Relaxed structures from a DFT study of BCl3 adsorbed on α-cristobalite SiO2(101) with 4.9 F per nm²

They can include metastable forms and reference structures, such as a clean host or a free molecule. Learned potentials proposed many of the starting structures, and made any amorphous part.

A slab (BCl3F8H8O56Si32), relaxed in r2SCAN+rVV10 with the first 40 atoms held:
108
Lattice="12.8567 0 0 -2.0524 12.6918 0 0 0 29" pbc="T T F"
H 7.08 2.814 5
H 3.353 5.987 5
H -0.375 9.16 5
H 8.755 12.333 5
H 1.73 0.184 5.474
H 10.859 3.357 5.474
H 7.132 6.53 5.474
H 3.405 9.703 5.474
O 5.86 1.102 6.332
O 2.133 4.275 6.332
O 11.262 7.448 6.332
O 7.535 10.621 6.332
Si 6.589 2.542 6.355
Si 2.862 5.715 6.355
Si -0.866 8.888 6.355
Si 8.264 12.061 6.355
Si 2.254 0.294 6.843
O 9.267 0.518 6.773
Si 11.383 3.467 6.843
O 5.539 3.691 6.773
Si 7.656 6.64 6.843
O 1.812 6.864 6.773
Si 3.929 9.813 6.843
O 10.941 10.037 6.773
O 0 2.816 6.898
O 9.129 5.989 6.898
O 5.402 9.162 6.898
O 1.675 12.335 6.898
Si 5.232 0.017 7.345
O 2.383 1.84 7.29
Si 1.505 3.19 7.345
O 11.512 5.013 7.29
Si 10.634 6.363 7.345
O 7.785 8.186 7.29
Si 6.907 9.536 7.345
O 4.058 11.358 7.29
O 7.806 2.577 7.414
O 4.078 5.75 7.414
O 0.351 8.923 7.414
O 9.48 12.096 7.414
Si 9.104 1.718 7.845
Si 5.376 4.891 7.845
Si 1.649 8.064 7.845
Si 10.779 11.237 7.845
O 10.408 2.673 7.866
O 6.68 5.846 7.866
O 2.953 9.019 7.865
O -0.775 12.193 7.865
O 5.264 0.645 8.834
O 1.537 3.821 8.832
O 10.661 6.993 8.834
O 6.938 10.163 8.834
O 8.899 1.126 9.33
O 5.174 4.297 9.331
O 1.447 7.469 9.33
O 10.581 10.639 9.328
Si 4.707 0.369 10.322
O 0.236 2.109 10.307
Si 0.979 3.544 10.32
O 9.363 5.277 10.311
Si 10.102 6.715 10.321
O 5.635 8.453 10.316
Si 6.381 9.887 10.323
O 1.912 11.626 10.313
O 3.662 1.527 10.731
O -0.066 4.701 10.73
O 9.053 7.866 10.735
O 5.337 11.046 10.731
Si 9.508 1.28 10.82
Si 5.781 4.449 10.822
Si 2.055 7.622 10.82
Si -1.67 10.79 10.82
O 10.979 0.621 10.883
O 7.251 3.788 10.893
O 3.524 6.959 10.891
O -0.197 10.136 10.895
O 9.654 2.832 11.239
O 5.926 6.003 11.237
O 2.204 9.176 11.235
O -1.531 12.348 11.226
Si 12.488 0.99 11.295
Si 8.759 4.166 11.307
Si 5.032 7.337 11.308
Si 1.312 10.51 11.307
O 5.916 0.402 11.39
O 2.189 3.577 11.386
O 11.316 6.751 11.384
O 7.592 9.923 11.389
O 8.522 0.507 11.829
Si 3.496 2.73 11.796
O 4.795 3.677 11.833
Si -0.232 5.906 11.794
O 1.067 6.853 11.831
Si 8.898 9.074 11.8
O 10.207 10.004 11.82
Si 5.173 12.25 11.795
F 12.539 1.567 12.761
F 8.799 4.738 12.77
F 5.07 7.906 12.772
F 1.36 11.078 12.773
F 3.289 2.139 13.231
F -0.436 5.315 13.23
F 8.695 8.482 13.235
F 4.979 11.659 13.233
Cl 8.584 11.911 14.202
Cl -1.3 11.601 14.645
B 10.057 12.408 15.003
Cl 12.063 1.002 16.165

A slab (BCl3F8H8O56Si32), relaxed in r2SCAN+rVV10 with the first 40 atoms held:
108
Lattice="12.8567 0 0 -2.0524 12.6918 0 0 0 29" pbc="T T F"
H 7.08 2.814 5
H 3.353 5.987 5
H -0.375 9.16 5
H 8.755 12.333 5
H 1.73 0.184 5.474
H 10.859 3.357 5.474
H 7.132 6.53 5.474
H 3.405 9.703 5.474
O 5.86 1.102 6.332
O 2.133 4.275 6.332
O 11.262 7.448 6.332
O 7.535 10.621 6.332
Si 6.589 2.542 6.355
Si 2.862 5.715 6.355
Si -0.866 8.888 6.355
Si 8.264 12.061 6.355
Si 2.254 0.294 6.843
O 9.267 0.518 6.773
Si 11.383 3.467 6.843
O 5.539 3.691 6.773
Si 7.656 6.64 6.843
O 1.812 6.864 6.773
Si 3.929 9.813 6.843
O 10.941 10.037 6.773
O 0 2.816 6.898
O 9.129 5.989 6.898
O 5.402 9.162 6.898
O 1.675 12.335 6.898
Si 5.232 0.017 7.345
O 2.383 1.84 7.29
Si 1.505 3.19 7.345
O 11.512 5.013 7.29
Si 10.634 6.363 7.345
O 7.785 8.186 7.29
Si 6.907 9.536 7.345
O 4.058 11.358 7.29
O 7.806 2.577 7.414
O 4.078 5.75 7.414
O 0.351 8.923 7.414
O 9.48 12.096 7.414
Si 9.104 1.718 7.846
Si 5.376 4.891 7.845
Si 1.649 8.064 7.845
Si 10.779 11.238 7.845
O 10.408 2.673 7.866
O 6.68 5.846 7.866
O 2.953 9.019 7.866
O -0.774 12.193 7.865
O 5.265 0.646 8.834
O 1.538 3.822 8.832
O 10.662 6.992 8.834
O 6.936 10.165 8.833
O 8.901 1.126 9.332
O 5.173 4.297 9.33
O 1.446 7.471 9.33
O 10.582 10.641 9.329
Si 4.711 0.368 10.322
O 0.24 2.101 10.299
Si 0.979 3.537 10.319
O 9.366 5.271 10.306
Si 10.105 6.708 10.321
O 5.633 8.45 10.31
Si 6.378 9.884 10.32
O 1.92 11.622 10.314
O 3.664 1.523 10.734
O -0.067 4.693 10.732
O 9.053 7.856 10.738
O 5.336 11.042 10.735
Si 9.512 1.277 10.822
Si 5.78 4.448 10.822
Si 2.053 7.62 10.822
Si -1.668 10.794 10.821
O 10.983 0.622 10.887
O 7.25 3.787 10.892
O 3.523 6.957 10.892
O -0.195 10.139 10.896
O 9.651 2.829 11.244
O 5.926 6.002 11.237
O 2.202 9.173 11.241
O -1.53 12.348 11.235
Si 12.492 0.994 11.305
Si 8.759 4.164 11.306
Si 5.031 7.336 11.306
Si 1.314 10.511 11.309
O 5.923 0.406 11.386
O 2.189 3.572 11.385
O 11.317 6.744 11.385
O 7.592 9.915 11.382
O 8.53 0.499 11.833
Si 3.496 2.728 11.796
O 4.795 3.676 11.832
Si -0.232 5.899 11.794
O 1.067 6.847 11.83
Si 8.899 9.07 11.792
O 10.208 10 11.817
Si 5.176 12.248 11.797
F 12.547 1.591 12.758
F 8.797 4.743 12.767
F 5.073 7.909 12.769
F 1.363 11.084 12.773
F 3.292 2.138 13.233
F -0.436 5.312 13.232
F 8.707 8.495 13.238
F 4.973 11.662 13.236
Cl 8.572 11.862 14.149
Cl -1.329 11.483 14.633
B 9.877 11.126 15.051
Cl 9.516 10.046 16.358

A slab (BCl3F8H8O56Si32), relaxed in r2SCAN+rVV10 with the first 40 atoms held:
108
Lattice="12.8567 0 0 -2.0524 12.6918 0 0 0 29" pbc="T T F"
H 7.08 2.814 5
H 3.353 5.987 5
H -0.375 9.16 5
H 8.755 12.333 5
H 1.73 0.184 5.474
H 10.859 3.357 5.474
H 7.132 6.53 5.474
H 3.405 9.703 5.474
O 5.86 1.102 6.332
O 2.133 4.275 6.332
O 11.262 7.448 6.332
O 7.535 10.621 6.332
Si 6.589 2.542 6.355
Si 2.862 5.715 6.355
Si -0.866 8.888 6.355
Si 8.264 12.061 6.355
Si 2.254 0.294 6.843
O 9.267 0.518 6.773
Si 11.383 3.467 6.843
O 5.539 3.691 6.773
Si 7.656 6.64 6.843
O 1.812 6.864 6.773
Si 3.929 9.813 6.843
O 10.941 10.037 6.773
O 0 2.816 6.898
O 9.129 5.989 6.898
O 5.402 9.162 6.898
O 1.675 12.335 6.898
Si 5.232 0.017 7.345
O 2.383 1.84 7.29
Si 1.505 3.19 7.345
O 11.512 5.013 7.29
Si 10.634 6.363 7.345
O 7.785 8.186 7.29
Si 6.907 9.536 7.345
O 4.058 11.358 7.29
O 7.806 2.577 7.414
O 4.078 5.75 7.414
O 0.351 8.923 7.414
O 9.48 12.096 7.414
Si 9.104 1.718 7.845
Si 5.377 4.891 7.845
Si 1.649 8.065 7.844
Si 10.778 11.237 7.845
O 10.408 2.673 7.866
O 6.68 5.847 7.865
O 2.953 9.019 7.865
O -0.774 12.192 7.865
O 5.26 0.646 8.834
O 1.536 3.817 8.834
O 10.666 6.991 8.834
O 6.939 10.167 8.833
O 8.902 1.123 9.33
O 5.179 4.293 9.328
O 1.444 7.473 9.33
O 10.576 10.643 9.331
Si 4.7 0.368 10.321
O 0.233 2.107 10.315
Si 0.979 3.54 10.323
O 9.366 5.279 10.314
Si 10.109 6.714 10.322
O 5.639 8.454 10.308
Si 6.381 9.889 10.32
O 1.909 11.623 10.31
O 3.65 1.519 10.735
O -0.065 4.699 10.731
O 9.064 7.872 10.732
O 5.336 11.046 10.731
Si 9.51 1.275 10.821
Si 5.784 4.443 10.82
Si 2.053 7.625 10.82
Si -1.673 10.795 10.822
O 10.979 0.612 10.892
O 7.258 3.79 10.895
O 3.524 6.967 10.882
O -0.203 10.133 10.893
O 9.659 2.829 11.235
O 5.923 6.001 11.228
O 2.199 9.178 11.24
O -1.528 12.349 11.238
Si 12.487 0.991 11.308
Si 8.766 4.164 11.307
Si 5.033 7.335 11.295
Si 1.305 10.511 11.307
O 5.914 0.404 11.384
O 2.19 3.576 11.389
O 11.318 6.747 11.39
O 7.591 9.922 11.386
O 8.522 0.506 11.831
Si 3.496 2.727 11.799
O 4.805 3.656 11.82
Si -0.229 5.903 11.795
O 1.067 6.852 11.828
Si 8.898 9.076 11.796
O 10.198 10.022 11.833
Si 5.17 12.251 11.794
F 12.525 1.56 12.772
F 8.814 4.731 12.774
F 5.082 7.912 12.761
F 1.345 11.084 12.77
F 3.293 2.136 13.235
F -0.422 5.313 13.233
F 8.691 8.485 13.232
F 4.966 11.661 13.23
Cl 3.18 5.559 14.195
Cl 6.152 5.259 14.647
B 4.648 6.057 15.005
Cl 4.591 7.336 16.174

A slab (BCl3F8H8O56Si32), relaxed in r2SCAN+rVV10 with the first 40 atoms held:
108
Lattice="12.8567 0 0 -2.0524 12.6918 0 0 0 29" pbc="T T F"
H 7.08 2.814 5
H 3.353 5.987 5
H -0.375 9.16 5
H 8.755 12.333 5
H 1.73 0.184 5.474
H 10.859 3.357 5.474
H 7.132 6.53 5.474
H 3.405 9.703 5.474
O 5.86 1.102 6.332
O 2.133 4.275 6.332
O 11.262 7.448 6.332
O 7.535 10.621 6.332
Si 6.589 2.542 6.355
Si 2.862 5.715 6.355
Si -0.866 8.888 6.355
Si 8.264 12.061 6.355
Si 2.254 0.294 6.843
O 9.267 0.518 6.773
Si 11.383 3.467 6.843
O 5.539 3.691 6.773
Si 7.656 6.64 6.843
O 1.812 6.864 6.773
Si 3.929 9.813 6.843
O 10.941 10.037 6.773
O 0 2.816 6.898
O 9.129 5.989 6.898
O 5.402 9.162 6.898
O 1.675 12.335 6.898
Si 5.232 0.017 7.345
O 2.383 1.84 7.29
Si 1.505 3.19 7.345
O 11.512 5.013 7.29
Si 10.634 6.363 7.345
O 7.785 8.186 7.29
Si 6.907 9.536 7.345
O 4.058 11.358 7.29
O 7.806 2.577 7.414
O 4.078 5.75 7.414
O 0.351 8.923 7.414
O 9.48 12.096 7.414
Si 9.104 1.718 7.845
Si 5.376 4.892 7.845
Si 1.65 8.064 7.844
Si 10.778 11.237 7.845
O 10.408 2.673 7.866
O 6.68 5.846 7.866
O 2.953 9.021 7.865
O -0.775 12.192 7.866
O 5.261 0.647 8.833
O 1.532 3.819 8.834
O 10.666 6.991 8.834
O 6.94 10.169 8.832
O 8.901 1.123 9.329
O 5.172 4.298 9.329
O 1.456 7.464 9.326
O 10.575 10.643 9.329
Si 4.701 0.374 10.321
O 0.234 2.114 10.322
Si 0.978 3.549 10.324
O 9.361 5.28 10.309
Si 10.105 6.715 10.321
O 5.635 8.452 10.296
Si 6.377 9.888 10.316
O 1.893 11.638 10.312
O 3.66 1.535 10.733
O -0.065 4.708 10.735
O 9.06 7.874 10.728
O 5.331 11.044 10.727
Si 9.507 1.276 10.821
Si 5.783 4.45 10.819
Si 2.055 7.63 10.82
Si -1.677 10.797 10.822
O 10.979 0.617 10.891
O 7.253 3.788 10.886
O 3.525 6.97 10.908
O -0.208 10.134 10.895
O 9.652 2.83 11.236
O 5.929 6.005 11.233
O 2.205 9.19 11.21
O -1.53 12.351 11.234
Si 12.486 0.994 11.309
Si 8.76 4.165 11.304
Si 5.039 7.34 11.298
Si 1.302 10.514 11.301
O 5.913 0.402 11.385
O 2.193 3.589 11.384
O 11.309 6.748 11.392
O 7.584 9.92 11.386
O 8.521 0.502 11.829
Si 3.497 2.74 11.796
O 4.803 3.676 11.831
Si -0.232 5.913 11.799
O 1.055 6.873 11.823
Si 8.894 9.076 11.794
O 10.191 10.026 11.831
Si 5.168 12.247 11.793
F 12.524 1.556 12.777
F 8.798 4.737 12.767
F 5.114 7.931 12.758
F 1.348 11.073 12.771
F 3.287 2.157 13.234
F -0.426 5.324 13.237
F 8.69 8.486 13.23
F 4.965 11.654 13.228
Cl 3.204 5.605 14.272
Cl 2.433 8.498 14.653
B 3.496 7.165 15.006
Cl 4.824 7.368 16.101
